Relaxed point defects in Ba2Sr2HfZr3O12 (P21)

Each is one defect in a periodic cell, named by the atoms that it adds and removes. Nearby atoms may have rearranged, and its site needn't be the most stable one. Unless it was free, the lattice is the bulk crystal's, which may come from another functional.

One O vacancy (Ba8Hf4O47Sr8Zr12, charge +2), loosely relaxed in r2SCAN:
79
Lattice="8.3021 -8.2785 0.0126 -8.3021 -8.2785 -0.0126 8.2895 0 -8.3321" pbc="T T T"
O 10.489 -12.303 -8.325
O 1.969 -8.471 -8.328
Sr 4.138 -6.198 -8.313
Sr 12.499 -6.19 -8.319
O 10.46 -3.866 -8.322
O 12.366 -8.188 -6.699
O 10.309 -6.271 -6.578
O 6.012 -2.081 -6.464
O 5.974 -10.354 -6.42
O 4.127 -8.04 -6.44
O 1.923 -6.232 -6.408
Zr 6.187 -12.436 -6.267
O 8.289 -12.307 -6.266
O 8.38 -8.401 -6.265
Hf 2.088 -8.285 -6.296
Zr 6.175 -8.279 -6.272
Zr 14.45 -8.289 -6.262
Zr 2.102 -4.143 -6.254
Zr 6.181 -4.132 -6.255
Zr 10.393 -4.141 -6.267
O 8.287 -4.037 -6.278
O 10.56 -10.296 -6.209
O 4.142 -4.405 -6.245
O 4.134 -12.59 -6.127
O -0.007 -8.406 -6.107
Hf 10.45 -8.251 -6.056
O 6.231 -14.505 -6.049
O 2.297 -10.33 -6.05
O 6.328 -6.218 -6.029
Sr 4.212 -10.46 -4.265
Sr 4.233 -6.172 -4.344
O 2.051 -12.579 -4.168
O 6.211 -12.254 -4.158
Ba -0.046 -10.382 -4.166
O -2.325 -8.468 -4.19
O 5.972 -8.477 -4.164
O 2.354 -8.072 -4.195
O 10.665 -8.04 -4.158
Ba -0.038 -6.173 -4.221
O 2.146 -4.343 -4.158
O 6.145 -3.96 -4.158
Sr 4.198 -14.346 -4.105
Ba 8.244 -10.378 -4.124
Ba 8.271 -6.169 -4.133
Sr 4.167 -2.107 -3.996
Zr 2.144 -8.233 -2.275
O -2.313 -6.196 -2.276
O 5.954 -6.196 -2.302
O 1.961 -2.063 -2.335
O 4.151 -12.225 -2.231
O 8.287 -8.154 -2.231
O -0.026 -12.55 -2.069
Zr 2.103 -12.405 -2.068
Hf 6.193 -12.411 -2.078
Zr -2.122 -8.279 -2.086
Zr 6.147 -8.272 -2.056
O 0.053 -8.139 -2.096
O -0.025 -4.248 -2.066
Hf 6.178 -4.152 -2.077
Zr 2.1 -4.144 -2.068
O 4.15 -3.889 -2.069
O -1.946 -10.364 -1.962
O 1.955 -10.277 -2.034
Zr -6.207 -8.282 -2.05
O 2.309 -14.488 -1.894
O 6.27 -10.351 -1.905
O -4.158 -8.549 -1.91
O 2.229 -6.243 -1.693
O 4.076 -8.406 -1.613
Ba 0.018 -14.476 -0.008
O -2.159 -12.587 -0.02
Sr -4.166 -10.354 -0.021
Ba -0.046 -10.399 -0.011
Sr 4.209 -10.436 0.001
O -2.024 -8.106 -0.01
O 6.412 -8.084 0.002
Ba -0.073 -6.167 -0.009
O -2.216 -4.321 -0.032
Ba -0.037 -2.069 -0.012

One O vacancy (Ba8Hf4O47Sr8Zr12), loosely relaxed in r2SCAN:
79
Lattice="8.3021 -8.2785 0.0126 -8.3021 -8.2785 -0.0126 8.2895 0 -8.3321" pbc="T T T"
Ba 8.287 -14.486 -8.312
O 10.452 -12.225 -8.32
O 2.143 -8.476 -8.309
O 10.46 -8.472 -8.307
Sr 4.157 -6.164 -8.294
Ba 8.266 -6.215 -8.311
Sr 12.451 -6.21 -8.258
O 10.46 -3.947 -8.32
O 5.909 -10.35 -6.459
O 5.908 -2.064 -6.462
O 1.958 -6.237 -6.424
O 10.18 -6.222 -6.415
Zr 2.105 -12.417 -6.252
Zr 6.177 -12.417 -6.254
O 8.295 -12.242 -6.261
O 8.295 -8.451 -6.276
Hf 2.145 -8.288 -6.257
Zr 2.105 -4.129 -6.251
Zr 6.177 -4.13 -6.252
O 8.289 -3.97 -6.253
O 4.142 -12.762 -6.235
O 0.024 -8.45 -6.242
Zr 6.123 -8.289 -6.247
Hf 10.399 -8.279 -6.239
Zr 14.483 -8.278 -6.24
O 12.432 -7.941 -6.224
O 4.141 -4.423 -6.232
O 6.413 -14.488 -6.086
O 6.325 -6.223 -6.085
O 2.348 -10.337 -6.046
O 10.667 -10.329 -6.033
Sr 4.124 -14.488 -4.221
O 2.14 -12.625 -4.16
O 6.157 -12.23 -4.16
Ba 8.285 -10.35 -4.158
Ba -0.014 -10.348 -4.164
O -2.153 -8.478 -4.184
O 6.145 -8.481 -4.183
O 2.164 -8.09 -4.179
O 10.428 -8.085 -4.161
Ba 0.007 -6.212 -4.188
Sr 4.121 -6.164 -4.201
Ba 8.287 -6.207 -4.181
O 2.123 -4.339 -4.161
O 6.167 -3.946 -4.16
Sr 4.15 -10.335 -4.114
Sr 4.165 -2.07 -4.112
O 1.878 -10.351 -2.25
O -2.394 -6.196 -2.291
O 5.914 -6.197 -2.284
O 1.864 -2.071 -2.244
O -0.018 -12.617 -2.077
Zr 2.113 -12.421 -2.084
Hf 6.189 -12.417 -2.086
O 4.162 -12.097 -2.076
O -4.16 -8.629 -2.118
O 4.153 -8.633 -2.082
Zr -6.191 -8.275 -2.093
Zr -2.123 -8.274 -2.091
Zr 2.119 -8.274 -2.081
Zr 6.183 -8.273 -2.081
O -0.003 -8.083 -2.077
O 8.298 -8.075 -2.07
O -0.017 -4.346 -2.076
Zr 2.111 -4.139 -2.076
Hf 6.186 -4.141 -2.078
O 4.159 -3.817 -2.12
O 2.394 -14.491 -1.873
O -1.888 -10.362 -1.919
O 6.426 -10.361 -1.914
O 2.404 -6.212 -1.88
Sr 4.141 -10.352 -0.063
Sr -4.152 -10.331 -0.07
O -2.17 -12.613 -0.028
Ba 0.017 -10.347 -0.012
O -2.199 -8.088 -0.007
O 6.146 -8.082 0
O -2.155 -4.327 -0.026
Ba 0.018 -2.073 -0.008

One O vacancy (Ba8Hf4O47Sr8Zr12, charge +1, atomic moments summing to 0.4 μB), loosely relaxed in r2SCAN:
79
Lattice="8.3021 -8.2785 0.0126 -8.3021 -8.2785 -0.0126 8.2895 0 -8.3321" pbc="T T T"
O 10.524 -12.224 -8.322
O 1.981 -8.481 -8.322
Sr 4.14 -6.199 -8.298
Sr 12.465 -6.231 -8.315
O 10.503 -3.873 -8.317
O 12.398 -8.149 -6.592
O 10.295 -6.24 -6.508
O 5.997 -2.082 -6.478
O 5.957 -10.353 -6.446
O 4.123 -8.028 -6.429
O 1.921 -6.224 -6.434
Zr 2.095 -12.415 -6.265
Zr 6.18 -12.427 -6.265
O 8.288 -12.288 -6.307
Hf 2.092 -8.281 -6.272
Zr 6.173 -8.284 -6.26
Zr 2.101 -4.138 -6.25
Zr 6.181 -4.135 -6.255
O 8.287 -4.019 -6.308
O 8.331 -8.411 -6.171
Zr 14.465 -8.287 -6.246
O 4.14 -4.412 -6.201
O 4.135 -12.603 -6.083
O 10.598 -10.318 -6.062
O -0.002 -8.413 -6.114
Hf 10.423 -8.264 -6.13
O 6.27 -14.5 -6.042
O 2.304 -10.325 -6.026
O 6.326 -6.218 -6.031
Sr 4.207 -6.181 -4.298
O 2.021 -12.608 -4.162
O 6.248 -12.241 -4.157
Ba -0.039 -10.375 -4.159
Sr 4.187 -10.444 -4.208
O -2.331 -8.487 -4.189
O 5.963 -8.487 -4.16
O 2.328 -8.047 -4.173
O 10.618 -8.026 -4.171
Ba -0.024 -6.184 -4.201
Ba 8.281 -6.183 -4.155
O 2.097 -4.356 -4.157
O 6.186 -3.952 -4.156
Sr 4.173 -14.377 -4.14
Ba 8.258 -10.365 -4.142
Sr 4.145 -2.104 -4.051
O -2.331 -6.202 -2.291
O 5.959 -6.196 -2.306
O 1.943 -2.062 -2.324
O 4.152 -12.218 -2.248
O 1.949 -10.314 -2.193
Zr 2.121 -8.25 -2.189
O 0.015 -8.13 -2.181
O 8.289 -8.143 -2.214
Zr 2.105 -12.411 -2.073
Hf 6.188 -12.421 -2.079
Zr -6.203 -8.279 -2.066
Zr -2.122 -8.283 -2.093
Zr 6.161 -8.275 -2.064
Zr 2.107 -4.143 -2.07
Hf 6.178 -4.145 -2.075
O 4.152 -3.874 -2.126
O -0.026 -12.564 -2.025
O -0.024 -4.26 -2.031
O 2.321 -14.488 -1.855
O -1.935 -10.365 -1.922
O 6.293 -10.36 -1.896
O -4.162 -8.558 -1.925
O 2.26 -6.218 -1.753
O 4.107 -8.435 -1.706
Ba 0.005 -14.487 0.001
O -2.225 -12.622 -0.02
Sr -4.154 -10.353 -0.037
Sr 4.178 -10.378 0.004
Ba 0.007 -10.335 -0.008
O -2.017 -8.095 -0.01
O 6.376 -8.08 0.006
Ba -0.018 -6.209 0
O -2.24 -4.337 -0.031
Ba -0.026 -2.065 -0.006
